Relaxed structures: P63/mmc V2AlC(0001) on Fm-3m LiF(100)

8 cells of V2AlC(0001) on 7 of LiF(100), with [11-20] along [011]; the film is strained by −1.6% and −2.6% in the plane and +1.2% along its normal. The learned potential PET-MAD placed the film on the substrate, for up to three pairs of terminations. DFT then relaxed up to 6 Å on each side of the interface, with the rest of the substrate held and the rest of the film rigid, and the same atoms of each slab alone.

The interface (16 Al, 16 C, 63 F, 63 Li and 32 V atoms), relaxed in r2SCAN+rVV10:
190
Lattice="2.8046 0 0 0 19.6325 0 0 0 43.2" pbc="T T F"
F 1.407 1.402 6.824
F 1.407 4.207 6.824
F 1.407 7.011 6.824
F 1.407 9.816 6.824
F 1.407 12.621 6.824
F 1.407 15.425 6.824
F 1.407 18.23 6.824
Li 0.002 2.803 6.906
Li 0.002 5.607 6.906
Li 0.002 8.412 6.906
Li 0.002 11.217 6.906
Li 0.002 14.021 6.906
Li 0.002 16.826 6.906
Li 0.002 19.631 6.906
Li 1.407 1.404 8.84
Li 1.407 4.209 8.84
Li 1.407 7.013 8.84
Li 1.407 9.818 8.84
Li 1.407 12.623 8.84
Li 1.407 15.427 8.84
Li 1.407 18.232 8.84
F 0.003 -0.001 8.851
F 0.003 2.804 8.851
F 0.003 5.609 8.851
F 0.003 8.413 8.851
F 0.003 11.218 8.851
F 0.003 14.023 8.851
F 0.003 16.827 8.851
Li 0 0 10.84
F 1.402 1.402 10.84
Li 0 2.805 10.84
F 1.402 4.207 10.84
Li 0 5.609 10.84
F 1.402 7.012 10.84
Li 0 8.414 10.84
F 1.402 9.816 10.84
Li 0 11.219 10.84
F 1.402 12.621 10.84
Li 0 14.023 10.84
F 1.402 15.425 10.84
Li 0 16.828 10.84
F 1.402 18.23 10.84
F 0 0 12.823
Li 1.402 1.402 12.823
F 0 2.805 12.823
Li 1.402 4.207 12.823
F 0 5.609 12.823
Li 1.402 7.012 12.823
F 0 8.414 12.823
Li 1.402 9.816 12.823
F 0 11.219 12.823
Li 1.402 12.621 12.823
F 0 14.023 12.823
Li 1.402 15.425 12.823
F 0 16.828 12.823
Li 1.402 18.23 12.823
Li 0 0 14.806
F 1.402 1.402 14.806
Li 0 2.805 14.806
F 1.402 4.207 14.806
Li 0 5.609 14.806
F 1.402 7.012 14.806
Li 0 8.414 14.806
F 1.402 9.816 14.806
Li 0 11.219 14.806
F 1.402 12.621 14.806
Li 0 14.023 14.806
F 1.402 15.425 14.806
Li 0 16.828 14.806
F 1.402 18.23 14.806
F 0 0 16.789
Li 1.402 1.402 16.789
F 0 2.805 16.789
Li 1.402 4.207 16.789
F 0 5.609 16.789
Li 1.402 7.012 16.789
F 0 8.414 16.789
Li 1.402 9.816 16.789
F 0 11.219 16.789
Li 1.402 12.621 16.789
F 0 14.023 16.789
Li 1.402 15.425 16.789
F 0 16.828 16.789
Li 1.402 18.23 16.789
Li 2.804 0.009 18.778
F 1.401 1.428 18.776
Li 2.803 2.812 18.785
F 1.398 4.226 18.79
Li 2.802 5.612 18.785
F 1.399 7.012 18.798
Li 2.801 8.41 18.785
F 1.397 9.798 18.79
Li 2.802 11.21 18.785
F 1.4 12.595 18.777
Li 2.803 14.015 18.775
F 1.401 15.414 18.761
Li 2.804 16.831 18.776
F 1.402 18.241 18.763
F 2.802 0.03 20.736
F 2.801 13.995 20.735
Li 1.402 15.417 20.737
F 0.007 16.826 20.718
Li 1.403 18.245 20.745
Li 1.402 1.417 20.779
F 2.797 2.85 20.784
Li 1.394 4.22 20.788
F 2.799 5.623 20.811
Li 1.402 7.011 20.799
F 2.799 8.402 20.812
Li 1.392 9.801 20.788
F 2.796 11.171 20.784
Li 1.402 12.607 20.777
Li 2.757 0.005 22.72
F 1.441 1.455 22.747
Li 0.032 2.822 22.75
Li 0.031 11.203 22.747
F 1.436 12.568 22.741
Li 2.761 14.015 22.705
F 1.391 15.405 22.676
Li 0.019 16.824 22.663
F 1.387 18.247 22.675
Li 2.785 5.615 22.786
Li 2.783 8.409 22.786
F 1.335 4.255 22.865
F 1.477 7.013 22.862
F 1.333 9.768 22.872
V 0.828 4.524 25.637
V 2.174 7.008 25.628
V 0.828 9.508 25.635
V 2.185 2.049 25.716
V 2.186 11.968 25.716
V 0.815 14.409 25.761
V 2.19 16.827 25.79
V 0.816 19.257 25.762
C 2.213 5.366 26.727
C 0.788 7.834 26.714
C 2.209 0.456 26.84
C 0.794 2.911 26.773
C 2.215 10.292 26.754
C 0.794 12.75 26.814
C 2.209 15.197 26.86
C 0.796 17.644 26.863
V 2.202 3.746 27.935
V 0.803 6.191 27.906
V 2.199 8.64 27.905
V 0.804 11.09 27.946
V 0.802 1.298 27.986
V 2.202 13.549 27.989
V 0.802 16.01 28.016
V 2.202 18.471 28.012
Al 2.201 2.114 30.14
Al 0.799 4.569 30.14
Al 2.201 7.023 30.14
Al 0.799 9.477 30.14
Al 2.201 11.931 30.14
Al 0.799 14.385 30.14
Al 2.201 16.839 30.14
Al 0.799 19.293 30.14
V 0.801 1.291 32.303
V 2.204 3.745 32.303
V 0.801 6.199 32.303
V 2.204 8.653 32.303
V 0.801 11.107 32.303
V 2.204 13.561 32.303
V 0.801 16.015 32.303
V 2.204 18.469 32.303
C 2.203 0.472 33.46
C 0.801 2.926 33.46
C 2.203 5.38 33.46
C 0.801 7.834 33.46
C 2.203 10.288 33.46
C 0.801 12.742 33.46
C 2.203 15.196 33.46
C 0.801 17.65 33.46
V 2.204 2.106 34.599
V 0.802 4.56 34.599
V 2.204 7.014 34.599
V 0.802 9.468 34.599
V 2.204 11.923 34.599
V 0.802 14.377 34.599
V 2.204 16.831 34.599
V 0.802 19.285 34.599
Al 0.804 1.288 36.81
Al 2.206 3.742 36.81
Al 0.804 6.196 36.81
Al 2.206 8.65 36.81
Al 0.804 11.104 36.81
Al 2.206 13.558 36.81
Al 0.804 16.012 36.81
Al 2.206 18.466 36.81

The strained slab of P63/mmc V2AlC(0001) alone (16 Al, 16 C and 32 V atoms), relaxed in r2SCAN+rVV10:
64
Lattice="2.8046 0 0 0 19.6325 0 0 0 25.6" pbc="T T F"
V 2.284 2.115 7.25
V 0.881 4.57 7.249
V 2.284 7.024 7.25
V 0.881 9.478 7.25
V 2.284 11.932 7.249
V 0.881 14.386 7.25
V 2.284 16.841 7.249
V 0.881 19.295 7.25
C 2.284 0.48 8.329
C 0.881 2.934 8.328
C 2.284 5.388 8.328
C 0.881 7.842 8.329
C 2.284 10.296 8.328
C 0.881 12.75 8.329
C 2.284 15.205 8.328
C 0.881 17.658 8.328
V 0.882 1.3 9.499
V 2.284 3.754 9.499
V 0.882 6.208 9.499
V 2.284 8.662 9.499
V 0.882 11.116 9.499
V 2.284 13.57 9.499
V 0.882 16.024 9.499
V 2.284 18.478 9.499
Al 2.283 2.128 11.68
Al 0.881 4.582 11.68
Al 2.283 7.036 11.68
Al 0.881 9.49 11.68
Al 2.283 11.944 11.68
Al 0.881 14.398 11.68
Al 2.283 16.852 11.68
Al 0.881 19.306 11.68
V 0.883 1.304 13.842
V 2.285 3.759 13.842
V 0.883 6.213 13.842
V 2.285 8.667 13.842
V 0.883 11.121 13.842
V 2.285 13.575 13.842
V 0.883 16.029 13.842
V 2.285 18.483 13.842
C 2.285 0.485 14.999
C 0.883 2.939 14.999
C 2.285 5.393 14.999
C 0.883 7.847 14.999
C 2.285 10.302 14.999
C 0.883 12.756 14.999
C 2.285 15.21 14.999
C 0.883 17.664 14.999
V 2.286 2.12 16.139
V 0.884 4.574 16.139
V 2.286 7.028 16.139
V 0.884 9.482 16.139
V 2.286 11.936 16.139
V 0.884 14.39 16.139
V 2.286 16.844 16.139
V 0.884 19.298 16.139
Al 0.886 1.301 18.349
Al 2.288 3.756 18.349
Al 0.886 6.21 18.349
Al 2.288 8.664 18.349
Al 0.886 11.118 18.349
Al 2.288 13.572 18.349
Al 0.886 16.026 18.349
Al 2.288 18.48 18.349

The interface (16 Al, 16 C, 63 F, 63 Li and 32 V atoms), relaxed in r2SCAN+rVV10:
190
Lattice="2.8046 0 0 0 19.6325 0 0 0 43.2" pbc="T T F"
F 1.407 1.402 6.567
Li 0.002 2.803 6.649
F 1.407 4.207 6.567
Li 0.002 5.607 6.649
F 1.407 7.011 6.567
Li 0.002 8.412 6.649
F 1.407 9.816 6.567
Li 0.002 11.217 6.649
F 1.407 12.621 6.567
Li 0.002 14.021 6.649
F 1.407 15.425 6.567
Li 0.002 16.826 6.649
F 1.407 18.23 6.567
Li 0.002 19.631 6.649
F 0.003 -0.001 8.593
Li 1.407 1.404 8.582
F 0.003 2.804 8.593
Li 1.407 4.209 8.582
F 0.003 5.609 8.593
Li 1.407 7.013 8.582
F 0.003 8.413 8.593
Li 1.407 9.818 8.582
F 0.003 11.218 8.593
Li 1.407 12.623 8.582
F 0.003 14.023 8.593
Li 1.407 15.427 8.582
F 0.003 16.827 8.593
Li 1.407 18.232 8.582
Li 0 0 10.582
F 1.402 1.402 10.582
Li 0 2.805 10.582
F 1.402 4.207 10.582
Li 0 5.609 10.582
F 1.402 7.012 10.582
Li 0 8.414 10.582
F 1.402 9.816 10.582
Li 0 11.219 10.582
F 1.402 12.621 10.582
Li 0 14.023 10.582
F 1.402 15.425 10.582
Li 0 16.828 10.582
F 1.402 18.23 10.582
F 0 0 12.565
Li 1.402 1.402 12.565
F 0 2.805 12.565
Li 1.402 4.207 12.565
F 0 5.609 12.565
Li 1.402 7.012 12.565
F 0 8.414 12.565
Li 1.402 9.816 12.565
F 0 11.219 12.565
Li 1.402 12.621 12.565
F 0 14.023 12.565
Li 1.402 15.425 12.565
F 0 16.828 12.565
Li 1.402 18.23 12.565
Li 0 0 14.549
F 1.402 1.402 14.549
Li 0 2.805 14.549
F 1.402 4.207 14.549
Li 0 5.609 14.549
F 1.402 7.012 14.549
Li 0 8.414 14.549
F 1.402 9.816 14.549
Li 0 11.219 14.549
F 1.402 12.621 14.549
Li 0 14.023 14.549
F 1.402 15.425 14.549
Li 0 16.828 14.549
F 1.402 18.23 14.549
F 0 0 16.532
Li 1.402 1.402 16.532
F 0 2.805 16.532
Li 1.402 4.207 16.532
F 0 5.609 16.532
Li 1.402 7.012 16.532
F 0 8.414 16.532
Li 1.402 9.816 16.532
F 0 11.219 16.532
Li 1.402 12.621 16.532
F 0 14.023 16.532
Li 1.402 15.425 16.532
F 0 16.828 16.532
Li 1.402 18.23 16.532
Li 2.802 0.001 18.5
F 1.401 1.409 18.486
Li 2.801 2.793 18.5
F 1.401 4.232 18.5
Li 2.802 5.597 18.526
F 1.403 7.056 18.544
Li 0.001 8.399 18.509
F 1.404 9.819 18.536
Li 2.804 11.235 18.509
F 1.403 12.583 18.544
Li 2.801 14.039 18.525
F 1.402 15.404 18.5
Li 2.803 16.841 18.5
F 1.402 18.225 18.487
F 2.804 0.003 20.445
F 2.8 2.811 20.445
Li 1.405 9.821 20.437
F 2.804 16.824 20.447
Li 1.398 1.398 20.477
Li 1.396 4.177 20.484
F 2.804 5.644 20.49
Li 1.401 7.005 20.548
Li 1.401 12.638 20.543
F 0 13.999 20.491
Li 1.4 15.46 20.485
Li 1.401 18.237 20.479
F 0.004 8.49 20.654
F 0.003 11.156 20.65
Li 0 0.003 22.431
F 1.399 1.4 22.417
F 1.394 4.188 22.411
F 1.401 15.455 22.421
F 1.402 18.237 22.414
Li 2.799 2.757 22.467
Li 2.793 5.481 22.473
F 1.409 6.995 22.499
F 1.406 12.656 22.495
Li 2.803 14.162 22.48
Li 2.802 16.882 22.466
Li 0.008 8.13 22.779
Li 0.005 11.527 22.769
F 0.013 9.852 23.701
Al 0.013 9.796 25.592
Al 1.415 12.407 25.731
Al 0.013 0.027 25.797
Al 1.416 2.477 25.774
Al 0.014 4.877 25.799
Al 1.416 7.297 25.769
Al 0.013 14.799 25.792
Al 1.416 17.232 25.78
V 1.416 9.013 27.825
V 0.014 1.648 27.943
V 0.014 6.541 27.932
V 0.013 11.479 27.863
V 1.416 13.934 27.927
V 0.014 16.385 27.944
V 1.416 18.83 27.945
V 1.416 4.095 27.951
C 0.014 8.204 29.012
C 1.416 10.648 28.997
C 1.416 0.834 29.085
C 0.014 3.285 29.093
C 1.416 5.741 29.081
C 0.013 13.097 29.051
C 1.416 15.561 29.083
C 0.014 18.015 29.089
V 0.014 0.016 30.23
V 1.416 2.467 30.231
V 0.014 4.93 30.227
V 1.416 7.402 30.189
V 0.014 9.836 30.158
V 1.416 12.269 30.187
V 0.014 14.73 30.216
V 1.416 17.194 30.231
Al 0.014 1.642 32.376
Al 1.416 4.096 32.376
Al 0.014 6.551 32.376
Al 1.416 9.005 32.376
Al 0.014 11.459 32.376
Al 1.416 13.913 32.376
Al 0.014 16.367 32.376
Al 1.416 18.821 32.376
V 0.015 0.015 34.542
V 1.417 2.469 34.542
V 0.015 4.923 34.542
V 1.417 7.377 34.542
V 0.015 9.831 34.542
V 1.417 12.285 34.542
V 0.015 14.739 34.542
V 1.417 17.194 34.542
C 1.415 0.834 35.705
C 0.013 3.288 35.705
C 1.415 5.742 35.705
C 0.013 8.196 35.705
C 1.415 10.65 35.705
C 0.013 13.104 35.705
C 1.415 15.558 35.705
C 0.013 18.012 35.705
V 0.01 1.65 36.806
V 1.413 4.104 36.806
V 0.01 6.559 36.806
V 1.413 9.013 36.806
V 0.01 11.467 36.806
V 1.413 13.921 36.806
V 0.01 16.375 36.806
V 1.413 18.829 36.806

The strained slab of P63/mmc V2AlC(0001) alone (16 Al, 16 C and 32 V atoms), relaxed in r2SCAN+rVV10:
64
Lattice="2.8046 0 0 0 19.6325 0 0 0 25.6" pbc="T T F"
Al 0.011 0.043 7.286
Al 1.414 2.497 7.286
Al 0.011 4.951 7.286
Al 1.414 7.405 7.286
Al 0.011 9.859 7.286
Al 1.414 12.313 7.286
Al 0.011 14.767 7.286
Al 1.414 17.221 7.286
V 0.011 1.666 9.457
V 1.413 4.12 9.457
V 0.011 6.574 9.457
V 1.413 9.028 9.457
V 0.011 11.482 9.457
V 1.413 13.936 9.457
V 0.011 16.39 9.457
V 1.413 18.845 9.457
C 1.414 0.849 10.603
C 0.011 3.303 10.603
C 1.414 5.757 10.603
C 0.011 8.211 10.603
C 1.414 10.665 10.603
C 0.011 13.12 10.603
C 1.414 15.574 10.603
C 0.011 18.028 10.603
V 0.011 0.032 11.751
V 1.414 2.486 11.751
V 0.011 4.94 11.751
V 1.414 7.395 11.751
V 0.011 9.849 11.751
V 1.414 12.302 11.751
V 0.011 14.757 11.751
V 1.414 17.211 11.751
Al 0.011 1.657 13.919
Al 1.414 4.112 13.919
Al 0.011 6.566 13.919
Al 1.414 9.02 13.919
Al 0.011 11.474 13.919
Al 1.414 13.928 13.919
Al 0.011 16.382 13.919
Al 1.414 18.836 13.919
V 0.012 0.03 16.086
V 1.414 2.484 16.086
V 0.012 4.938 16.086
V 1.414 7.392 16.086
V 0.012 9.846 16.086
V 1.414 12.3 16.086
V 0.012 14.755 16.086
V 1.414 17.209 16.086
C 1.413 0.849 17.249
C 0.01 3.303 17.249
C 1.413 5.757 17.249
C 0.01 8.211 17.249
C 1.413 10.665 17.249
C 0.01 13.119 17.249
C 1.413 15.573 17.249
C 0.01 18.027 17.249
V 0.008 1.666 18.349
V 1.41 4.12 18.349
V 0.008 6.574 18.349
V 1.41 9.028 18.349
V 0.008 11.482 18.349
V 1.41 13.936 18.349
V 0.008 16.39 18.349
V 1.41 18.844 18.349
